Relaxed surfaces of Ni3Si4 (C2/m)

Miller indices refer to the conventional cell with roughly a = 10.8 Å, b = 3.6 Å, c = 4.6 Å, beta = 105.0°. A slab's termination, or an adsorbate's site, needn't be the most stable one. Unless it was free, the lattice is the bulk crystal's, which may come from another functional.

A (311) slab (18 Ni and 24 Si atoms), relaxed in r2SCAN:
42
Lattice="5.8789 0 0 2.2847 7.2919 0 0 0 25.6293" pbc="T T F"
Si 4.698 6.579 7.262
Ni 4.51 4.403 7.629
Si 5.204 0.402 7.823
Ni 1.457 1.204 7.772
Ni 6.632 5.564 7.807
Si 3.651 2.262 7.867
Si 6.373 3.247 8.27
Si 2.606 4.654 8.766
Ni 2.204 2.52 9.714
Si 5.281 5.662 9.719
Si 1.452 0.225 9.833
Ni 4.456 3.455 9.835
Ni 7.469 6.519 9.817
Si 4.14 1.206 10.379
Si 6.227 2.73 11.053
Ni 5.891 0.524 11.732
Si 3.037 3.708 11.697
Ni 2.261 1.424 11.825
Ni 5.213 4.626 11.825
Si 7.405 5.534 11.939
Si 4.175 6.521 12.529
Si 4.033 0.743 13.1
Si 0.803 1.73 13.69
Ni 2.996 2.638 13.805
Ni 5.948 5.84 13.804
Si 5.171 3.556 13.933
Ni 2.318 6.74 13.898
Si 1.981 4.534 14.577
Si 4.068 6.058 15.25
Ni 0.74 0.745 15.812
Ni 3.752 3.809 15.794
Si 6.757 7.039 15.796
Si 2.927 1.602 15.911
Ni 6.005 4.744 15.915
Si 5.603 2.61 16.864
Si 1.836 4.017 17.36
Ni 1.577 1.7 17.823
Si 4.557 5.002 17.762
Si 3.005 6.862 17.806
Ni 6.752 6.06 17.857
Ni 3.699 2.861 18.001
Si 3.511 0.685 18.367

A (31-2) slab (18 Ni and 24 Si atoms), relaxed in r2SCAN:
42
Lattice="6.4363 0 0 2.0246 7.3684 0 0 0 26.5" pbc="T T F"
Si 2.925 0.935 8.308
Ni 2.008 5.165 8.673
Ni 6.666 6.875 8.703
Si 0.421 0.027 8.776
Ni 4.358 6.119 8.811
Si 2.089 2.988 8.869
Si 6.208 4.677 8.851
Si 3.568 4.545 10.206
Ni 1.38 1.435 10.429
Ni 3.656 2.235 10.473
Si 5.983 2.971 10.475
Ni 5.511 0.687 10.61
Si 5.287 7.301 10.603
Si 7.648 5.782 10.719
Si 0.594 0.135 12.159
Si 2.128 2.814 12.226
Ni 4.481 3.614 12.275
Ni 6.789 4.355 12.278
Ni 2.664 5.155 12.342
Si 5.03 5.921 12.494
Si 4.572 1.323 12.585
Si 5.965 3.019 13.915
Si 7.532 5.789 14.006
Ni 6.056 0.728 14.225
Ni 3.462 6.555 14.158
Ni 5.773 7.355 14.222
Si 1.973 1.528 14.274
Si 3.507 4.207 14.341
Si 4.913 5.928 15.781
Ni 5.026 3.654 15.89
Si 7.274 4.409 15.897
Si 4.555 1.371 16.025
Ni 6.881 2.107 16.027
Ni 2.721 2.907 16.071
Si 2.558 7.165 16.294
Si 2.012 1.354 17.632
Si 6.353 7.033 17.649
Si 3.68 4.315 17.724
Ni 1.767 5.591 17.689
Ni 5.896 4.835 17.797
Ni 4.117 6.545 17.827
Si 1.176 3.407 18.192

A (110) slab (12 Ni and 16 Si atoms), relaxed in r2SCAN:
28
Lattice="4.6364 0 0 -1.3299 5.5221 0 0 0 27.181" pbc="T T F"
Si -0.211 2.349 7.485
Ni 2.125 2.433 7.713
Si 0.943 4.371 8.107
Ni 3.307 4.306 8.545
Si 3.336 0.788 8.996
Ni 0.95 0.912 9.147
Si 1.937 3.034 10.004
Si -0.021 4.443 10.47
Ni 2.364 1.032 11.121
Si -0.008 1.408 11.247
Ni 3.305 3.164 11.879
Si 1.997 4.92 12.477
Ni -0.389 5.308 12.629
Si 1.964 1.909 13.364
Si 0.012 3.22 13.817
Ni 1.036 5.343 14.552
Si -0.02 0.209 14.704
Ni 3.308 1.966 15.302
Si 1.985 3.722 15.934
Ni -0.387 4.097 16.06
Si 1.997 0.686 16.711
Si 0.039 2.095 17.177
Ni 1.027 4.218 18.034
Si 3.277 4.342 18.185
Ni 3.306 0.823 18.636
Si 1.034 0.758 19.074
Ni -0.149 2.696 19.468
Si 2.188 2.78 19.696

A (11-1) slab (12 Ni and 16 Si atoms), relaxed in r2SCAN:
28
Lattice="5.68 0 0 2.2356 5.4372 0 0 0 24.5036" pbc="T T F"
Si 3.107 2.349 7.195
Ni 4.908 3.467 7.736
Si 3.241 5.005 7.724
Ni 1.123 1.867 8.077
Ni 2.996 0.37 8.354
Si 6.929 4.143 8.573
Si 4.79 1.607 9.004
Si 4.335 4.136 9.881
Si 2.076 1.607 10.168
Ni 6.143 5.406 10.544
Ni 2.285 3.864 10.808
Ni 4.127 2.282 11.167
Si 0.327 0.674 11.52
Si 5.98 3.552 11.854
Si 3.215 0.661 12.65
Si 3.188 3.539 12.984
Ni 5.068 1.931 13.336
Ni 1.23 0.349 13.696
Ni 5.287 4.244 13.96
Si 1.438 2.606 14.336
Si 4.859 0.076 14.623
Si 4.405 2.606 15.499
Si 2.265 0.07 15.931
Ni 6.198 3.842 16.149
Ni 2.391 2.346 16.426
Ni 4.287 0.746 16.768
Si 2.51 4.645 16.78
Si 6.088 1.863 17.309

A (310) slab (30 Ni and 40 Si atoms), relaxed in r2SCAN:
70
Lattice="7.6415 0 0 1.6138 9.1313 0 0 0 26.5122" pbc="T T F"
Ni 7.233 0.291 7.441
Si 6.005 2.013 7.95
Ni 4.641 6.313 7.93
Ni 3.728 1.791 7.961
Si 6.837 6.141 8.043
Si 5.074 8.568 8.094
Si 1.509 1.149 8.151
Si 4.268 3.991 8.158
Si 2.452 5.722 8.346
Ni 2.06 3.515 8.51
Ni 2.944 7.958 8.565
Si 7.442 3.642 8.808
Si 8.283 7.784 8.854
Ni 5.131 0.409 9.35
Ni 5.713 5.039 9.67
Si 4.319 6.79 10.25
Si 3.565 1.972 10.255
Ni 1.208 2.15 10.325
Ni 1.979 6.707 10.459
Si 1.833 4.425 10.627
Si 2.614 9.024 10.592
Si 6.602 1.546 10.727
Si 7.376 6.108 10.83
Ni 7.277 3.826 11.124
Ni 8.035 8.409 11.126
Si 5.662 8.505 11.217
Si 4.8 3.713 11.315
Ni 2.471 0.912 12.016
Ni 3.358 5.448 11.989
Si 0.978 2.558 12.73
Si 1.81 7.104 12.768
Ni 6.219 2.56 12.852
Ni 7.041 7.132 12.91
Si 6.081 0.301 13.168
Si 6.903 4.864 13.169
Si 4.005 1.968 13.343
Si 4.827 6.531 13.344
Ni 5.481 8.831 13.602
Ni 4.689 4.272 13.66
Si 3.07 8.859 13.744
Si 2.289 4.274 13.782
Ni 7.55 1.384 14.523
Ni 8.437 5.92 14.496
Si 6.108 3.118 15.198
Si 6.86 7.459 15.295
Ni 3.632 3.006 15.388
Ni 4.487 7.554 15.387
Si 3.532 0.724 15.682
Si 4.306 5.286 15.785
Si 1.434 2.407 15.886
Si 2.266 6.939 15.92
Ni 1.288 0.125 16.053
Ni 2.058 4.681 16.188
Si 6.589 0.042 16.262
Si 7.343 4.86 16.257
Ni 5.195 1.793 16.842
Ni 5.778 6.423 17.163
Si 3.467 3.19 17.704
Si 4.239 8.179 17.658
Ni 1.937 8.005 17.947
Ni 1.207 3.317 18.002
Si 0.814 1.109 18.167
Si 6.64 2.841 18.354
Si 1.758 5.683 18.362
Si 7.448 7.395 18.418
Si 4.071 0.69 18.469
Ni 6.267 0.519 18.582
Si 4.903 4.819 18.562
Ni 7.18 5.041 18.551
Ni 3.675 6.541 19.071

A (100) slab (9 Ni and 12 Si atoms), relaxed in r2SCAN with the first 7 atoms held:
21
Lattice="3.6145 0 0 0 4.6364 0 0 0 28.4759" pbc="T T F"
Si 1.807 0.625 12.208
Ni 0 1.977 12.912
Si 1.807 3.328 13.616
Si 0 0.668 14.774
Ni 0 2.926 15.153
Ni 1.807 4.334 15.889
Si 1.807 1.955 16.268
Si 0 1.997 7.329
Ni 1.807 3.192 7.674
Si 0 4.574 8.449
Si 1.807 1.975 9.552
Ni 1.807 4.236 9.913
Ni 0 1.006 10.673
Si 0 3.283 11.056
Si 0 3.961 17.406
Ni 1.807 0.661 18.144
Si 0 2.024 18.759
Si 1.807 4.054 20.124
Ni 1.807 1.717 20.292
Ni 0 3.123 21.059
Si 0 0.757 21.303

A (312) slab (21 Ni and 28 Si atoms), relaxed in r2SCAN:
49
Lattice="7.6415 0 0 3.3192 7.4212 0 0 0 24.3506" pbc="T T F"
Si 5.129 6.525 7.232
Ni 7.713 0.696 7.296
Si 6.091 4.269 7.374
Ni 7.374 6.033 7.621
Si 5.58 0.257 7.763
Ni 3.941 4.352 8.025
Si 9.172 4.449 8.135
Ni 5.577 2.429 8.489
Si 7.951 2.454 8.731
Si 3.342 6.43 8.825
Ni 1.731 0.629 9.047
Si 3.283 2.356 9.186
Ni 8.868 6.25 9.603
Si 6.513 6.347 9.741
Si 5.254 4.35 10.08
Ni 2.885 4.531 10.186
Si 5.25 1.014 10.307
Ni 6.731 2.688 10.664
Si 8.279 4.367 10.838
Ni 3.063 0.905 11.075
Si 0.688 1.002 11.16
Si 10.343 6.459 11.601
Ni 7.917 6.571 11.755
Si 2.726 3.028 11.882
Ni 4.218 4.743 12.175
Si 5.709 6.457 12.469
Ni 8.16 2.914 12.595
Si 5.734 3.026 12.75
Si 4.428 1.062 13.191
Ni 2.053 1.159 13.275
Si 7.798 5.118 13.513
Ni 9.346 6.797 13.687
Si 7.507 1.05 14.044
Ni 5.55 4.954 14.165
Si 3.182 5.135 14.271
Si 1.922 3.138 14.61
Ni 7.209 3.235 14.748
Si 5.152 7.129 15.165
Ni 3.385 1.435 15.304
Si 5.093 3.055 15.526
Si 8.126 7.031 15.62
Ni 10.5 7.056 15.861
Si 6.904 5.036 16.215
Ni 4.494 5.133 16.325
Si 7.178 1.807 16.587
Ni 8.702 3.452 16.73
Si 2.344 5.216 16.976
Ni 5.045 1.368 17.054
Si 3.306 2.96 17.119

A (22-1) slab (21 Ni and 28 Si atoms), relaxed in r2SCAN:
49
Lattice="5.68 0 0 -2.3588 9.3819 0 0 0 25.5874" pbc="T T F"
Si 3.956 5.734 7.15
Ni 3.68 3.449 7.826
Ni 1.986 5.084 7.973
Ni 0.127 6.694 8.038
Si 1.52 2.848 8.348
Si 3.423 1.315 8.518
Si -0.15 4.59 8.637
Si -1.433 8.198 8.597
Si 2.248 7.068 9.061
Ni 0.667 8.712 9.338
Ni 1.23 0.911 9.533
Ni -0.581 2.518 9.582
Si 3.074 4.273 9.901
Si -0.281 6.739 10.345
Si 4.858 0.357 10.379
Si 1.363 2.897 10.916
Ni -0.535 4.547 10.949
Ni 3.339 6.189 11.135
Ni 1.529 7.749 11.358
Si 2.099 -0.001 11.488
Si 4.311 2.515 11.838
Si 1.334 5.564 11.988
Si -2.03 8.099 12.48
Ni 4.19 0.377 12.645
Ni 2.3 1.971 12.794
Ni 0.411 3.565 12.942
Si 4.271 5.225 13.107
Si 0.908 7.76 13.599
Si 0.29 1.426 13.749
Si 2.501 3.943 14.099
Ni 0.713 5.575 14.229
Ni -1.097 7.135 14.452
Ni 2.777 8.776 14.638
Si 3.237 1.045 14.672
Si -0.258 3.584 15.208
Si 2.523 6.585 15.242
Si -0.832 9.051 15.687
Ni 5.181 1.424 16.005
Ni 3.371 3.03 16.054
Ni 1.575 4.612 16.249
Si -0.007 6.255 16.526
Si 3.674 5.125 16.991
Si 2.392 8.734 16.95
Si 1.177 2.627 17.07
Si 3.08 1.093 17.239
Ni 2.114 6.629 17.55
Ni 0.255 8.239 17.615
Ni 0.921 0.493 17.761
Si -1.714 7.59 18.437

A (20-1) slab (12 Ni and 16 Si atoms), relaxed in r2SCAN:
28
Lattice="3.6145 0 0 1.8073 6.1774 0 0 0 29.3574" pbc="T T F"
Si 1.807 1.471 7.32
Si 1.807 3.876 8.176
Ni 3.615 0.118 8.334
Ni 3.615 2.464 8.778
Ni 3.615 4.882 9.226
Si 1.807 1.021 9.665
Si 1.807 5.303 10.613
Si 3.615 3.333 10.89
Si 1.807 1.327 11.997
Ni 1.807 3.776 12.321
Ni 1.807 6.17 12.727
Ni 3.615 2.399 13.116
Si 3.615 4.861 13.486
Si 1.807 2.831 14.532
Si 3.615 0.865 14.825
Si 3.615 5.012 15.871
Ni 1.807 1.297 16.242
Ni 1.807 3.704 16.63
Ni 1.807 6.097 17.037
Si 3.615 2.369 17.36
Si 1.807 0.363 18.467
Si 1.807 4.57 18.745
Si 3.615 2.674 19.692
Ni 3.615 4.991 20.131
Ni 1.807 1.232 20.58
Ni 1.807 3.577 21.024
Si 1.807 5.997 21.181
Si 3.615 2.224 22.037

A (510) slab (18 Ni and 24 Si atoms), relaxed in r2SCAN:
42
Lattice="4.6364 0 0 -1.3299 10.4347 0 0 0 23.6053" pbc="T T F"
Si -0.228 3.012 7.123
Si 1.904 5.356 7.113
Ni 0.89 7.398 7.227
Ni -0.458 5.277 7.276
Ni 3.28 0.971 7.396
Si 3.281 7.43 7.45
Si 0.604 9.633 7.714
Si 1.967 1.98 8.865
Ni 1.02 4.125 8.886
Si 3.303 10.299 8.909
Ni 1.984 8.341 9.118
Si 3.292 4.318 9.192
Ni 4.234 2.212 9.311
Si 0.619 6.425 9.355
Si 3.342 7.139 10.581
Si 0.642 9.319 10.67
Ni 1.01 1.007 10.801
Ni 1.985 5.2 10.848
Si 3.26 1.172 11.137
Ni 2.904 9.489 11.078
Si 0.627 3.332 11.195
Si 3.326 3.975 12.41
Si 0.693 6.135 12.468
Ni -0.281 8.253 12.527
Ni 1.968 2.107 12.758
Ni 2.943 6.301 12.804
Si 1.981 8.422 12.935
Si 0.612 0.168 13.025
Si 3.334 0.882 14.25
Ni -0.28 5.095 14.294
Si 0.661 2.989 14.413
Ni 0.639 9.401 14.488
Ni 2.933 3.182 14.719
Si 1.986 5.327 14.741
Si -0.68 7.443 14.696
Si 2.019 8.109 15.892
Ni 0.673 6.337 16.209
Si -0.658 10.312 16.155
Ni -0.225 2.03 16.329
Ni 1.733 10.344 16.379
Si 2.049 1.951 16.492
Si -0.456 4.295 16.482

A (001) slab (9 Ni and 12 Si atoms), relaxed in r2SCAN:
21
Lattice="3.6145 0 0 1.8073 5.3848 0 0 0 25.932" pbc="T T F"
Ni 3.615 3.133 7.029
Si 1.807 1.794 7.373
Si 1.807 4.447 7.59
Ni 3.615 1.154 8.47
Si 3.615 3.311 9.268
Ni 1.807 4.606 9.921
Si 1.807 0.8 9.968
Si 1.807 2.635 11.484
Ni 3.615 4.229 11.48
Si 3.615 0.159 12.167
Ni 3.615 2.29 12.966
Si 3.615 4.421 13.765
Si 1.807 1.945 14.448
Ni 3.615 0.351 14.452
Si 1.807 3.781 15.964
Ni 3.615 5.359 16.011
Si 3.615 1.269 16.664
Ni 3.615 3.426 17.462
Si 1.807 0.134 18.342
Si 1.807 2.786 18.559
Ni 3.615 1.447 18.903

A (101) slab (18 Ni and 24 Si atoms), relaxed in r2SCAN:
42
Lattice="3.6145 0 0 0 12.7336 0 0 0 24.2578" pbc="T T F"
Si 0 7.813 7.188
Ni 1.807 11.731 7.222
Si 0 0.442 7.345
Si 0 5.11 7.291
Ni 0 2.809 7.402
Ni 1.807 6.499 7.579
Si 0 10.196 7.761
Si 1.807 2.878 8.822
Ni 0 6.593 9.202
Si 1.807 8.11 9.24
Ni 1.807 10.38 9.236
Si 1.807 12.684 9.228
Ni 0 1.407 9.421
Si 1.807 5.128 9.661
Si 0 10.564 10.759
Ni 1.807 1.578 10.998
Si 0 3.045 11.172
Ni 0 5.31 11.224
Si 0 7.594 11.226
Ni 1.807 9.09 11.33
Si 0 0.089 11.542
Si 1.807 5.499 12.715
Ni 0 9.232 12.928
Ni 1.807 0.278 13.034
Si 1.807 10.728 13.032
Si 1.807 2.543 13.086
Ni 0 4.01 13.26
Si 1.807 7.758 13.499
Si 0 0.46 14.597
Ni 1.807 4.181 14.837
Si 0 5.638 15.029
Ni 0 7.941 15.022
Si 0 10.211 15.018
Ni 1.807 11.729 15.056
Si 0 2.71 15.435
Si 1.807 8.126 16.497
Ni 0 11.822 16.679
Ni 1.807 2.779 16.856
Si 1.807 5.146 16.912
Si 1.807 0.478 16.966
Ni 0 6.59 17.036
Si 1.807 10.509 17.07
